Relaxed point defects in Mg4CdS5 (R3m)

Each is one defect in a periodic cell, named by the atoms that it adds and removes. Nearby atoms may have rearranged, and its site needn't be the most stable one. Unless it was free, the lattice is the bulk crystal's, which may come from another functional.

One S vacancy (Cd7Mg28S34, charge +2), relaxed in r2SCAN:
69
Lattice="-8.0691 -6.9881 0 2.0173 -10.4821 0 0 -2.3294 16.4718" pbc="T T T"
Mg -4.045 -14.002 0.041
Mg -2.01 -10.462 0.046
Mg 2 -10.486 0.046
Mg -4.002 -6.985 0.042
Mg 0.016 -7.004 0.047
Mg -2.035 -3.472 0.041
Mg -6.053 -10.479 0.636
S -6.05 -15.15 0.79
S -4.008 -11.667 0.805
S -0.004 -11.641 0.786
S -6.042 -8.116 0.806
S -2.006 -8.15 0.79
S -4.034 -4.659 0.776
S -0.031 -4.672 0.806
Mg -4.032 -4.661 3.243
Mg -6.059 -15.129 3.255
Mg -3.99 -11.677 3.296
Mg 0.016 -11.642 3.251
Mg -2.021 -8.168 3.254
Mg -6.045 -8.095 3.295
Mg -0.047 -4.69 3.296
S -4.037 -16.268 4.036
S -6.052 -12.795 4.014
S -1.981 -12.825 4.026
S -4.047 -9.33 4.004
S 0.003 -9.316 4.01
S -2.045 -5.849 4.037
S 0.022 -2.339 3.989
Mg 0.002 -9.311 6.447
Mg 0.01 -2.334 6.437
Mg -4.032 -16.297 6.477
Mg -6.052 -12.808 6.47
Mg -2.012 -12.818 6.463
Mg -4.036 -9.318 6.456
Mg -2.027 -5.832 6.477
S -6.055 -17.478 7.236
S -2.009 -10.483 7.237
S -2.006 -3.491 7.243
S -4.031 -13.97 7.271
S -6.049 -10.479 7.265
S -4.041 -6.995 7.269
S 0.001 -6.988 7.266
Mg -6.068 -17.499 9.648
Mg -1.985 -10.484 9.649
Mg -3.996 -14 9.69
Mg -6.045 -10.437 9.687
Mg -4.034 -6.99 9.692
Mg -0.039 -7.006 9.686
Mg -2.025 -3.467 9.654
S -6.054 -15.141 10.448
S -1.987 -15.144 10.506
S -4.03 -11.651 10.455
S -2.031 -8.175 10.507
S -6.061 -8.128 10.508
S 0.009 -4.657 10.457
S 0.003 -11.647 10.556
Cd -6.07 -15.637 12.836
Cd -3.59 -11.416 12.842
Cd -0.424 -4.404 12.848
Cd -2.034 -15.169 13.015
Cd -6.007 -8.142 13.016
Cd -2.046 -8.133 13.014
Cd 0.018 -11.642 13.107
S -4.04 -16.283 14.041
S -2.016 -12.855 14.045
S -4.049 -9.337 14.045
S -0.032 -9.277 14.048
S -2.007 -5.839 14.041
S 0.061 -2.326 14.046

One S vacancy (Cd7Mg28S34, charge -2), relaxed in r2SCAN:
69
Lattice="-8.0691 -6.9881 0 2.0173 -10.4821 0 0 -2.3294 16.4718" pbc="T T T"
S -4.142 -11.581 0.653
S -2.013 -8.125 0.74
S -4.071 -4.67 0.749
S -6.069 -15.141 0.757
S -0.04 -11.653 0.754
S -6.062 -8.09 0.841
S -0.07 -4.693 0.857
Mg -4.08 -11.622 3.122
Mg -6.068 -15.13 3.192
Mg -0.026 -11.636 3.19
Mg -2.036 -8.133 3.188
Mg -4.063 -4.656 3.188
Mg -6.073 -8.138 3.253
Mg -0.034 -4.667 3.264
S -4.056 -16.287 4.041
S -6.057 -12.804 4.026
S -2.056 -12.795 3.987
S -4.044 -9.317 4.022
S -0.016 -9.3 4.011
S -0.034 -2.322 4.04
S -2.063 -5.821 4.058
Mg -4.035 -16.3 6.495
Mg -6.047 -12.806 6.495
Mg -2.007 -12.811 6.468
Mg -4.045 -9.331 6.493
Mg 0.011 -9.286 6.478
Mg -2.036 -5.817 6.519
Mg -0.022 -2.337 6.498
S -6.052 -17.473 7.25
S -1.996 -10.472 7.231
S -4.018 -13.972 7.252
S -6.073 -10.479 7.281
S -4.046 -7.001 7.293
S -0.007 -6.964 7.287
S -2.021 -3.495 7.328
Mg -6.034 -17.471 9.738
Mg -4.033 -13.957 9.75
Mg -1.989 -10.476 9.716
Mg -6.085 -10.524 9.793
Mg -4.031 -6.995 9.785
Mg 0.019 -6.939 9.804
Mg -1.929 -3.537 9.863
S -6.046 -15.161 10.411
S -3.999 -11.613 10.395
S -2.004 -15.137 10.507
S 0.023 -11.637 10.494
S -6.045 -8.165 10.511
S -2.007 -8.164 10.511
S 0.049 -4.686 10.696
Cd -5.75 -14.531 13.029
Cd -4.337 -12.203 13.011
Cd -1.977 -15.077 13.109
Cd 0.133 -11.44 13.074
Cd -2.075 -8.305 13.109
Cd -6.023 -8.224 13.112
S -1.914 -12.685 13.949
S -4.082 -9.657 13.928
S 0.231 -9.051 13.93
S -4.028 -16.34 13.959
S -2.057 -5.934 13.966
Cd 0.502 -5.021 13.955
S -0.024 -2.378 13.964
Mg -6.266 -12.702 16.322
Mg -4.064 -16.292 16.364
Mg -2.044 -12.786 16.355
Mg -4.065 -9.339 16.354
Mg 0.016 -9.283 16.354
Mg -2.032 -5.847 16.375
Mg -0.015 -2.344 16.372

One S vacancy (Cd7Mg28S34, charge +1, atomic moments summing to 0.4 μB), relaxed in r2SCAN:
69
Lattice="-8.0691 -6.9881 0 2.0173 -10.4821 0 0 -2.3294 16.4718" pbc="T T T"
Mg -6.048 -10.485 0.37
S -6.048 -15.148 0.779
S -4.012 -11.658 0.785
S -0.006 -11.648 0.769
S -6.046 -8.136 0.788
S -2.008 -8.144 0.772
S -4.035 -4.663 0.759
S -0.015 -4.668 0.785
Mg -6.057 -15.141 3.242
Mg 0.006 -11.645 3.232
Mg -2.013 -8.156 3.236
Mg -4.036 -4.66 3.226
Mg -4.011 -11.661 3.271
Mg -6.046 -8.132 3.271
Mg -0.02 -4.669 3.27
S -6.051 -12.806 4.013
S -1.997 -12.82 4.024
S -4.031 -9.322 4.016
S 0.001 -9.321 4.021
S -6.051 -5.811 4.026
S -2.03 -5.831 4.025
S 0.008 -2.329 4.015
Mg -4.033 -16.306 6.478
Mg -6.051 -12.811 6.472
Mg -2.007 -12.816 6.476
Mg -4.027 -9.318 6.473
Mg -0.002 -9.319 6.472
Mg -2.023 -5.824 6.477
Mg 0.004 -2.325 6.471
S -6.052 -17.468 7.271
S -4.028 -13.976 7.26
S -6.047 -10.479 7.261
S -2.014 -10.489 7.272
S -4.034 -6.991 7.272
S -0.001 -6.988 7.261
S -2.006 -3.495 7.273
Mg -6.056 -17.471 9.716
Mg -4.015 -13.987 9.698
Mg -6.044 -10.462 9.7
Mg -2.007 -10.491 9.717
Mg -4.03 -6.988 9.717
Mg -0.013 -7.003 9.7
Mg -2.014 -3.485 9.716
S -6.046 -15.12 10.491
S -2.001 -15.142 10.516
S -4.046 -11.66 10.491
S 0.008 -11.647 10.537
S -2.02 -8.168 10.514
S -6.052 -8.141 10.512
S 0.022 -4.67 10.486
Cd -6.033 -14.98 13.009
Cd -4.129 -11.73 13.007
Cd -2.053 -8.238 13.046
Cd -6.067 -8.091 13.042
Cd 0.007 -4.686 12.99
Cd -1.968 -15.135 13.053
Cd 0.026 -11.628 13.08
S -4.061 -16.22 14.004
S -2.061 -12.784 14.005
S -4.107 -9.403 13.996
S 0.071 -9.249 14.001
S -1.957 -5.881 14.002
S 0.038 -2.392 14.015
Mg -4.041 -16.322 16.456
Mg -2.008 -12.792 16.458
Mg 2.003 -12.815 16.469
Mg -4.017 -9.318 16.45
Mg 0.015 -9.33 16.455
Mg -2.03 -5.815 16.456

One Mg vacancy (Cd7Mg27S35, charge -2), relaxed in r2SCAN:
69
Lattice="-8.0691 -6.9881 0 2.0173 -10.4821 0 0 -2.3294 16.4718" pbc="T T T"
Mg -4.081 -14.002 0.009
Mg -1.97 -10.504 0.012
Mg -6.057 -10.427 0.011
Mg -4.086 -7.028 0.005
Mg 0.061 -7.009 0.005
Mg -2.031 -3.43 0.005
S -6.046 -15.087 0.774
S -0.05 -11.669 0.776
S -4.036 -11.644 0.754
S -6.009 -8.181 0.777
S -2.007 -8.139 0.756
S -4.032 -4.672 0.757
S -0.015 -4.655 0.756
Mg -6.052 -15.149 3.129
Mg 0.002 -11.648 3.131
Mg -6.055 -8.152 3.132
Mg -4.035 -11.649 3.184
Mg -2.013 -8.166 3.183
Mg -4.047 -4.658 3.184
Mg 0.009 -4.652 3.184
S -6.051 -12.81 4.035
S -2.023 -12.818 4.037
S -4.028 -9.322 4.035
S -0.002 -9.319 4.032
S -6.049 -5.824 4.033
S -2.016 -5.825 4.013
S 0 -2.335 4.031
Mg -2.015 -5.824 6.447
Mg -4.037 -16.306 6.453
Mg -6.052 -12.809 6.459
Mg -2.022 -12.814 6.461
Mg -4.033 -9.318 6.459
Mg -0.002 -9.321 6.453
Mg 0.001 -2.329 6.451
S -6.052 -17.471 7.28
S -4.038 -13.978 7.289
S -6.049 -10.481 7.283
S -2.019 -10.485 7.287
S -4.03 -6.985 7.278
S -0.001 -6.99 7.279
S -2.016 -3.498 7.275
Mg -6.053 -17.478 9.735
Mg -4.036 -13.977 9.745
Mg -6.058 -10.477 9.74
Mg -2.018 -10.487 9.744
Mg -4.035 -6.983 9.737
Mg 0.002 -6.987 9.739
Mg -2.009 -3.492 9.734
S -6.051 -15.147 10.509
S -2.012 -15.135 10.51
S -4.04 -11.646 10.513
S -0.001 -11.648 10.505
S -2.017 -8.153 10.501
S -6.046 -8.148 10.503
S 0.002 -4.663 10.507
Cd -6.049 -15.156 13.095
Cd -2.002 -15.128 13.095
Cd 0.091 -11.7 13.105
Cd -4.049 -11.642 13.099
Cd -6.142 -8.201 13.102
Cd -2.017 -8.152 13.08
Cd 0.005 -4.55 13.109
S -4.015 -16.312 13.995
S -6.067 -12.825 13.998
S -2.016 -12.793 13.999
S -4.039 -9.304 13.994
S -0.009 -9.33 13.994
S -1.999 -5.825 13.994
S 0.002 -2.327 14.125

One Mg vacancy (Cd7Mg27S35, charge -1, atomic moments summing to 0.6 μB), relaxed in r2SCAN:
69
Lattice="-8.0691 -6.9881 0 2.0173 -10.4821 0 0 -2.3294 16.4718" pbc="T T T"
S -4.065 -11.677 0.75
S -6.045 -15.074 0.806
S -0.095 -11.663 0.791
S -5.985 -8.166 0.787
S -2.01 -8.152 0.763
S -4.002 -4.655 0.756
S 0.004 -4.668 0.757
Mg -6.049 -15.161 3.209
Mg -4.036 -11.652 3.197
Mg 0.012 -11.635 3.187
Mg -2.019 -8.161 3.203
Mg -6.048 -8.146 3.168
Mg -4.033 -4.654 3.199
Mg 0.006 -4.656 3.2
S -6.05 -12.816 4.027
S -2.016 -12.81 4.024
S -4.028 -9.328 4.029
S -0.005 -9.314 4.041
S -6.036 -5.821 4.035
S -2.013 -5.825 4.016
S 0.005 -2.332 4.022
Mg -4.033 -16.308 6.469
Mg -6.053 -12.811 6.467
Mg -2.019 -12.812 6.465
Mg -4.032 -9.32 6.466
Mg -0.003 -9.317 6.476
Mg -2.019 -5.824 6.461
Mg 0.001 -2.329 6.457
S -6.051 -17.472 7.279
S -4.035 -13.977 7.277
S -6.051 -10.482 7.275
S -2.017 -10.486 7.285
S -4.032 -6.991 7.28
S -0.001 -6.985 7.28
S -2.016 -3.496 7.272
Mg -6.055 -17.478 9.734
Mg -4.036 -13.975 9.731
Mg -6.057 -10.477 9.729
Mg -2.013 -10.488 9.741
Mg -4.042 -6.991 9.737
Mg 0.001 -6.979 9.737
Mg -2.013 -3.492 9.728
S -6.052 -15.143 10.505
S -2.016 -15.14 10.503
S 0.002 -11.652 10.522
S -4.038 -11.645 10.505
S -6.056 -8.156 10.521
S -2.017 -8.152 10.499
S 0.002 -4.652 10.514
Cd -6.06 -15.139 13.067
Cd -2.015 -15.145 13.066
Cd 0.084 -11.717 13.1
Cd -4.043 -11.632 13.066
Cd -6.144 -8.226 13.097
Cd -2.013 -8.145 13.054
Cd 0.011 -4.523 13.088
S -4.036 -16.327 13.981
S -6.068 -12.806 13.988
S -2.029 -12.808 13.991
S -4.033 -9.298 13.996
S -0.008 -9.337 13.986
S -1.991 -5.811 13.983
S -0.009 -2.318 14.206
Mg -4.029 -16.355 16.436
Mg -2.027 -12.818 16.449
Mg 0.017 -9.345 16.443
Mg -1.99 -5.78 16.441
Mg -6.065 -12.756 16.452
Mg -4.053 -9.339 16.463

One interstitial S atom (Cd7Mg28S36, charge -2), loosely relaxed in r2SCAN:
71
Lattice="-8.0691 -6.9881 0 2.0173 -10.4821 0 0 -2.3294 16.4718" pbc="T T T"
Mg -4.078 -14.023 0.056
Mg -2.025 -10.441 0.093
Mg -2.004 -3.495 0.055
S -6.022 -8.139 0.732
S -6.09 -15.184 0.832
S -4.041 -11.678 0.782
S -0.007 -11.643 0.834
S -2.009 -8.099 0.831
S -4.036 -4.666 0.794
S 0.017 -4.659 0.785
Mg -4.051 -11.744 3.241
Mg -5.957 -8.111 3.199
Mg -0.058 -4.605 3.24
Mg -6.056 -15.168 3.303
Mg -0.011 -11.654 3.309
Mg -2.013 -8.112 3.302
Mg -4.036 -4.664 3.253
S -6.149 -12.806 3.943
S -3.997 -9.412 3.918
S 0.085 -2.248 3.923
S -2.018 -12.849 4.069
S -0.015 -9.321 4.068
S -6.025 -5.81 4.059
S -2.039 -5.789 4.078
Mg -6.414 -12.723 6.396
Mg -3.937 -9.672 6.378
Mg -7.793 -9.051 6.382
Mg -0.003 -9.318 6.535
Mg -3.826 -16.144 6.608
Mg -1.976 -13.074 6.615
Mg -2.261 -5.717 6.616
S -4.425 -13.737 7.092
S -4.069 -7.445 7.072
S -1.589 -3.282 7.084
S -6.043 -10.487 7.236
S -5.946 -17.277 7.273
S -1.908 -10.67 7.276
S -0.223 -6.994 7.282
S -4.025 -4.651 8.097
Mg -4.036 -6.775 9.54
Mg -2.198 -3.604 9.546
Mg -3.848 -14.088 9.55
Mg -6.061 -17.489 9.701
Mg -6.05 -10.486 9.668
Mg -2.031 -10.472 9.705
Mg 0.018 -6.985 9.708
S -6.014 -8.129 10.449
S -6.003 -15.137 10.466
S -4.03 -11.699 10.458
S -0.019 -11.694 10.467
S -2.048 -8.115 10.458
S -0.039 -4.641 10.459
S -2.018 -15.143 11.037
Cd -6.029 -15.137 12.989
Cd -4.016 -11.681 12.978
Cd -0.014 -11.672 12.991
Cd -6.038 -8.136 12.97
Cd -2.026 -8.127 12.98
Cd -0.03 -4.655 12.981
Cd -2.029 -15.131 13.451
S -6.055 -12.805 13.988
S -4.029 -9.326 13.968
S 0 -9.319 13.981
S 0.005 -2.33 13.993
S -4.125 -16.368 14.125
S -1.94 -5.868 14.125
S -2.017 -12.709 14.153
Mg -6.042 -12.813 16.436
Mg -4.011 -9.305 16.408
Mg 0.008 -9.314 16.434
Mg -0.01 -2.348 16.442

One interstitial S atom (Cd7Mg28S36, charge -1, atomic moments summing to 0.6 μB), loosely relaxed in r2SCAN:
71
Lattice="-8.0691 -6.9881 0 2.0173 -10.4821 0 0 -2.3294 16.4718" pbc="T T T"
Mg -4.081 -14.024 0.056
Mg -2.023 -10.43 0.082
Mg -1.995 -3.505 0.054
S -6.029 -8.142 0.716
S -6.092 -15.187 0.809
S -4.035 -11.672 0.757
S -0.011 -11.646 0.801
S -2.011 -8.095 0.81
S -4.036 -4.663 0.788
S 0.026 -4.667 0.767
Mg -4.043 -11.718 3.209
Mg -5.987 -8.121 3.172
Mg -4.037 -4.664 3.244
Mg -0.043 -4.628 3.212
Mg -6.062 -15.172 3.265
Mg -0.017 -11.653 3.265
Mg -2.012 -8.115 3.268
S -6.118 -12.812 3.928
S -4.011 -9.384 3.912
S 0.06 -2.274 3.911
S -2.022 -12.835 4.048
S -0.018 -9.325 4.043
S -6.04 -5.822 4.035
S -2.029 -5.796 4.058
Mg -6.288 -12.755 6.364
Mg -3.976 -9.545 6.352
Mg 0.179 -2.159 6.351
Mg -3.927 -16.223 6.55
Mg -0.008 -9.321 6.495
Mg -2 -12.961 6.566
Mg -2.153 -5.758 6.57
S -4.295 -13.823 7.081
S -4.054 -7.286 7.076
S -1.737 -3.347 7.08
S -6.048 -10.486 7.212
S -5.997 -17.365 7.26
S -1.962 -10.589 7.263
S -0.126 -6.993 7.267
S -2.009 -15.129 8.564
Mg -3.944 -14.032 9.629
Mg -4.031 -6.884 9.626
Mg -2.097 -3.545 9.632
Mg -6.054 -17.486 9.696
Mg -6.047 -10.485 9.654
Mg -2.028 -10.475 9.698
Mg 0.018 -6.986 9.701
S -6.019 -15.144 10.467
S -4.033 -11.677 10.458
S -0.012 -11.671 10.466
S -6.027 -8.145 10.452
S -2.028 -8.131 10.46
S -0.011 -4.648 10.46
S -2.003 -15.153 11.114
Cd -6.037 -15.131 12.997
Cd -4.03 -11.667 12.986
Cd 0.001 -11.659 12.996
Cd -6.034 -8.148 12.979
Cd -2.022 -8.138 12.988
Cd -0.02 -4.648 12.988
Cd -2.029 -15.126 13.605
S -6.053 -12.805 13.976
S -4.026 -9.32 13.965
S 0.003 -9.317 13.972
S 0.005 -2.329 13.98
S -4.131 -16.373 14.111
S -2.016 -12.692 14.131
S -1.931 -5.872 14.11
Mg -6.04 -12.813 16.426
Mg -4.018 -9.302 16.409
Mg 0.008 -9.317 16.424
Mg -0.011 -2.35 16.43

One interstitial Mg atom (Cd7Mg29S35, charge +2), relaxed in r2SCAN:
71
Lattice="-8.0691 -6.9881 0 2.0173 -10.4821 0 0 -2.3294 16.4718" pbc="T T T"
Mg -4.039 -13.966 0.025
Mg -6.063 -10.491 0.025
Mg -4.038 -6.989 0.024
Mg 0.009 -6.993 0.024
Mg -2.16 -10.395 0.081
Mg -7.927 -6.913 0.083
Mg -2.026 -3.661 0.085
S -0.002 -11.649 0.661
S -6.047 -15.116 0.799
S -4.062 -11.656 0.801
S -6.021 -8.176 0.797
S -2.016 -8.114 0.796
S -4.073 -4.677 0.799
S 0.018 -4.679 0.802
Mg -6.048 -15.132 3.266
Mg -4.05 -11.648 3.268
Mg -0.004 -11.648 3.271
Mg -6.042 -8.155 3.267
Mg -2.026 -8.137 3.266
Mg -4.047 -4.671 3.268
Mg 0.002 -4.671 3.27
S -6.054 -12.814 4.026
S -2.012 -12.809 3.983
S -4.029 -9.32 4.011
S -0.003 -9.326 3.975
S -6.06 -5.829 4.016
S -2.022 -5.815 4.021
S -0.01 -2.326 3.982
Mg -2.016 -12.808 6.443
Mg -0.002 -9.321 6.433
Mg -0.006 -2.327 6.442
Mg -4.038 -16.302 6.46
Mg -6.056 -12.812 6.466
Mg -4.037 -9.316 6.453
Mg -2.022 -5.822 6.467
S -6.056 -17.47 7.232
S -4.03 -13.97 7.239
S -6.056 -10.478 7.236
S -2.017 -10.48 7.231
S -4.04 -6.99 7.246
S -0.004 -6.998 7.237
S -2.018 -3.489 7.246
Mg -6.047 -17.457 9.657
Mg -4.046 -13.97 9.662
Mg -6.039 -10.483 9.657
Mg -2.021 -10.464 9.654
Mg -4.05 -7 9.665
Mg 0.003 -7.006 9.659
Mg -2.018 -3.491 9.672
S 0.007 -4.667 10.447
S -6.049 -15.139 10.483
S -2.024 -15.145 10.453
S -4.019 -11.644 10.482
S -0.001 -11.635 10.452
S -6.066 -8.164 10.486
S -2.025 -8.139 10.486
Cd -2.205 -15.239 12.914
Cd 0.014 -11.44 12.915
Cd 0.174 -4.782 12.908
Cd -6.051 -15.139 12.992
Cd -4.063 -11.592 12.974
Cd -5.997 -8.152 12.976
Cd -2.043 -8.21 12.976
S -4.098 -16.365 14.039
S -5.968 -12.835 14.038
S -1.969 -12.838 14.016
S -4.036 -9.316 14.032
S -0.015 -9.238 14.039
S -2.023 -5.774 14.019
S -0.045 -2.37 14.018
Mg -0.001 -13.982 14.719

One interstitial Cd atom (Cd8Mg28S35, charge +1, atomic moments summing to 0.6 μB), relaxed in r2SCAN:
71
Lattice="-8.0691 -6.9881 0 2.0173 -10.4821 0 0 -2.3294 16.4718" pbc="T T T"
Mg -4.034 -13.962 0.022
Mg -6.065 -10.488 0.021
Mg -4.037 -6.985 0.007
Mg 0.011 -6.994 0.021
Mg -2.147 -10.395 0.063
Mg -7.942 -6.922 0.065
Mg -2.026 -3.638 0.068
S -6.042 -15.115 0.822
S -4.062 -11.651 0.823
S -0.003 -11.644 0.808
S -6.02 -8.174 0.819
S -2.016 -8.108 0.82
S -4.07 -4.675 0.821
S 0.016 -4.678 0.824
Mg -6.048 -15.134 3.274
Mg -4.042 -11.647 3.275
Mg -0.006 -11.646 3.331
Mg -6.042 -8.157 3.273
Mg -2.02 -8.137 3.272
Mg -4.045 -4.67 3.274
Mg 0.004 -4.664 3.276
S -6.05 -12.812 4.046
S -2.021 -12.819 4.035
S -4.025 -9.318 4.035
S -0.001 -9.312 4.031
S -6.058 -5.831 4.039
S -2.017 -5.813 4.041
S 0 -2.329 4.033
Mg -4.038 -16.309 6.482
Mg -6.05 -12.811 6.486
Mg -2.022 -12.824 6.484
Mg -4.031 -9.317 6.477
Mg -0.001 -9.31 6.481
Mg -2.011 -5.816 6.484
Mg -0.003 -2.327 6.482
S -2.014 -10.491 7.247
S -4.028 -6.985 7.25
S -6.056 -17.469 7.265
S -4.037 -13.983 7.272
S -6.053 -10.478 7.253
S 0.004 -6.985 7.27
S -2.016 -3.491 7.277
Mg -6.047 -17.459 9.7
Mg -4.044 -13.978 9.706
Mg -6.054 -10.471 9.682
Mg -2.022 -10.492 9.677
Mg -4.021 -6.989 9.679
Mg 0.01 -6.999 9.703
Mg -2.016 -3.493 9.715
S -6.048 -15.143 10.505
S -2.018 -15.143 10.477
S -4.048 -11.641 10.46
S 0.003 -11.642 10.475
S -2.01 -8.17 10.457
S -6.037 -8.14 10.457
S 0.005 -4.663 10.475
Cd -6.042 -15.147 13.026
Cd -2.113 -15.146 12.974
Cd -4.233 -11.553 12.963
Cd 0.024 -11.566 12.974
Cd -1.978 -8.337 12.959
Cd -5.897 -8.046 12.959
Cd 0.054 -4.734 12.971
S -4.037 -16.28 14.05
S -6.086 -12.848 14.049
S -2.186 -12.684 14.006
S -7.893 -9.259 14.007
S -4.019 -9.303 14.034
S 0.047 -9.333 14.05
S -2.042 -6.003 14.011
Cd -0.014 -13.969 14.674

S in place of one Mg atom (Cd7Mg27S36, charge +2), loosely relaxed in r2SCAN:
70
Lattice="-8.0691 -6.9881 0 2.0173 -10.4821 0 0 -2.3294 16.4718" pbc="T T T"
S 0.058 -11.587 0.688
S -6.082 -15.044 0.78
S -4.005 -11.68 0.783
S -5.987 -8.235 0.772
S -2.032 -8.147 0.794
S 0 -4.652 0.799
S -4.012 -4.64 0.782
Mg -6.041 -15.139 3.287
Mg -4.023 -11.646 3.251
Mg 0.055 -11.608 3.322
Mg -6.048 -8.152 3.28
Mg -2.028 -8.143 3.266
Mg -4.015 -4.655 3.253
Mg -0.004 -4.667 3.268
S -6.041 -12.808 4.003
S -1.972 -12.788 3.966
S -4.035 -9.323 4.015
S 0.005 -9.295 4.02
S -6.039 -5.822 4.001
S -2.017 -5.823 4.033
S 0.014 -2.331 4.024
Mg -2.003 -12.806 6.443
Mg -4.036 -16.309 6.465
Mg -6.054 -12.808 6.464
Mg -4.036 -9.328 6.476
Mg 0.006 -9.301 6.487
Mg -2.034 -5.824 6.487
Mg -0.002 -2.331 6.491
S -4.025 -13.971 7.221
S -6.051 -17.469 7.273
S -6.055 -10.485 7.273
S -2.004 -10.484 7.253
S -4.049 -7.003 7.268
S -0.004 -6.971 7.268
S -2.021 -3.491 7.276
Mg -6.06 -17.455 9.71
Mg -4.042 -13.978 9.657
Mg -6.048 -10.498 9.708
Mg -2.009 -10.482 9.688
Mg -4.057 -7.018 9.701
Mg -0.022 -6.979 9.699
Mg -2.049 -3.504 9.712
S -2.045 -15.165 10.472
S -6.063 -15.122 10.474
S -4.023 -11.655 10.471
S 0.012 -11.659 10.533
S -6.089 -8.179 10.543
S -2.027 -8.16 10.504
S -0.014 -4.637 10.53
Cd -2.082 -15.171 12.97
Cd -6.062 -15.116 12.975
Cd -4.045 -11.667 12.971
Cd -0.214 -11.527 13.003
Cd -2.034 -8.166 13.017
Cd -5.885 -8.082 13.018
Cd -0.025 -4.896 12.997
S -4.092 -16.315 14.009
S -2.044 -12.861 13.993
S -6.041 -12.803 14.02
S -4.031 -9.366 14.025
S 0.011 -9.288 14.019
S -2.082 -5.825 14.003
S -0.095 -2.381 14.411
Mg -3.989 -16.31 16.439
S 1.926 -12.853 16.413
Mg -2.111 -12.733 16.404
Mg -1.99 -5.907 16.418
Mg -6.035 -12.904 16.455
Mg -4.011 -9.283 16.46
Mg -0.069 -9.279 16.456

S in place of one Mg atom (Cd7Mg27S36, charge -2), loosely relaxed in r2SCAN:
70
Lattice="-8.0691 -6.9881 0 2.0173 -10.4821 0 0 -2.3294 16.4718" pbc="T T T"
Mg -4.064 -6.995 0.033
Mg -0.01 -6.978 0.017
Mg -2.084 -3.528 0.011
Mg -0.007 -0.041 0.004
Mg -4.125 -13.961 0.087
Mg -6.087 -10.527 0.096
S -3.931 -11.573 0.691
S -6.121 -15.217 0.796
S -0.001 -11.683 0.788
S -6.062 -8.178 0.827
S -2.028 -8.135 0.803
S -4.115 -4.664 0.807
S -0.09 -4.665 0.813
S -5.708 -12.637 3.117
Mg -3.686 -11.434 3.183
Mg 0.076 -11.733 3.258
Mg -6.055 -8.152 3.295
Mg -1.994 -8.091 3.28
Mg -4.153 -4.65 3.27
Mg -6.167 -15.079 3.368
Mg 0.03 -4.772 3.382
S -0.077 -9.43 3.999
S -2.139 -5.782 4.018
S -4.126 -16.303 4.05
S -1.931 -12.83 4.071
S -3.991 -9.218 4.083
S 0.052 -2.389 4.059
S -6.712 -13.204 4.956
Mg -4.058 -16.225 6.528
Mg -0.031 -9.302 6.475
Mg -2.026 -5.824 6.491
Mg 0.088 -2.352 6.538
Mg -2.034 -12.85 6.553
Mg -4.065 -9.315 6.566
S -6.071 -17.458 7.274
S -3.96 -13.99 7.326
S -2.02 -10.501 7.296
S -6.019 -10.405 7.343
S -0.156 -7.069 7.309
S -4.06 -6.96 7.295
S -1.976 -3.482 7.294
Mg -6.026 -17.446 9.702
Mg -4.009 -13.951 9.678
Mg -6.026 -10.458 9.694
Mg -2.015 -10.471 9.72
Mg -4.027 -6.964 9.719
Mg 0.023 -6.975 9.671
Mg -1.996 -3.503 9.72
S -6.03 -15.126 10.536
S 0.024 -11.636 10.504
S -2.01 -8.143 10.534
S 0.022 -4.651 10.543
S -1.997 -15.128 10.561
S -4.016 -11.63 10.568
S -6.038 -8.121 10.563
Cd 0.041 -11.626 13.026
Cd -6.048 -15.121 13.054
Cd -2.037 -15.145 13.083
Cd -4.058 -11.649 13.087
Cd -2.024 -8.163 13.051
Cd -6.051 -8.123 13.087
Cd 0.002 -4.686 13.06
S -1.982 -12.785 13.987
S 0.003 -9.312 14.033
S -2.032 -5.836 14.038
S 0.007 -2.349 14.028
S -4.056 -16.289 14.087
S -6.063 -12.816 14.093
S -4.04 -9.314 14.06
Mg -1.937 -12.76 16.415

S in place of one Mg atom (Cd7Mg27S36, charge -4), relaxed in r2SCAN:
70
Lattice="-8.0691 -6.9881 0 2.0173 -10.4821 0 0 -2.3294 16.4718" pbc="T T T"
Mg -4.09 -13.875 0.006
Mg 1.934 -10.272 0.011
Mg -1.969 -3.236 0.041
Mg -6.047 -10.321 0.051
Mg -2.056 -10.3 0.106
Mg -0.071 -6.881 0.13
Mg -4.148 -6.81 0.057
S -6.095 -14.98 0.598
S -4.043 -11.542 0.718
S -6.182 -7.985 0.737
S 0.009 -4.5 0.728
S -3.981 -4.44 0.679
S -2.177 -7.976 0.848
S -0.04 -11.412 0.898
Mg -4.095 -11.656 3.238
Mg 0.326 -4.621 3.235
Mg -3.613 -4.379 3.163
Mg -6.616 -7.826 3.297
Mg -2.981 -7.737 3.351
Mg -0.025 -11.067 3.537
S -4.745 -9.446 3.843
S -5.936 -12.964 3.938
S -4.96 -6.153 3.882
S -1.702 -5.672 3.919
S -1.98 -12.66 4.021
S -0.284 -2.429 4.008
S -6.234 -16.589 4.279
S -1.528 -9.226 4.562
Mg -4.26 -16.431 5.946
Mg -3.609 -9.441 6.084
Mg 0.254 -9.352 6.193
Mg -5.95 -12.872 6.304
Mg -1.921 -6.02 6.308
Mg -1.943 -12.941 6.448
Mg 0.098 -2.445 6.399
S -3.988 -14.17 7.167
S -5.872 -10.557 7.195
S -3.941 -7.15 7.165
S 0.143 -7.063 7.265
S -1.931 -3.665 7.255
S -5.956 -17.659 7.419
S -1.878 -10.731 7.457
Mg -3.961 -7.075 9.549
Mg -3.997 -14.075 9.589
Mg -5.956 -10.538 9.59
Mg 0.068 -7.063 9.654
Mg -1.958 -3.544 9.651
Mg -5.978 -17.56 9.774
Mg -1.961 -10.58 9.79
S -1.963 -15.206 10.457
S -4.008 -11.757 10.542
S -5.944 -8.231 10.525
S -1.96 -8.195 10.531
S 0.078 -4.707 10.463
S -5.998 -15.201 10.551
S 0.069 -11.734 10.612
Cd -1.995 -15.069 12.998
Cd 0.041 -4.618 12.988
Cd -6.067 -15.125 13.107
Cd -4.027 -11.618 13.077
Cd 0.008 -11.587 13.138
Cd -6.036 -8.117 13.053
Cd -2.036 -8.065 13.07
S -3.989 -16.253 13.974
S -6.047 -12.772 14.032
S -4.031 -9.278 14.04
S -1.988 -5.716 14.013
S 0.016 -2.313 13.996
S -2.012 -12.771 14.074
S -0.053 -9.247 14.063
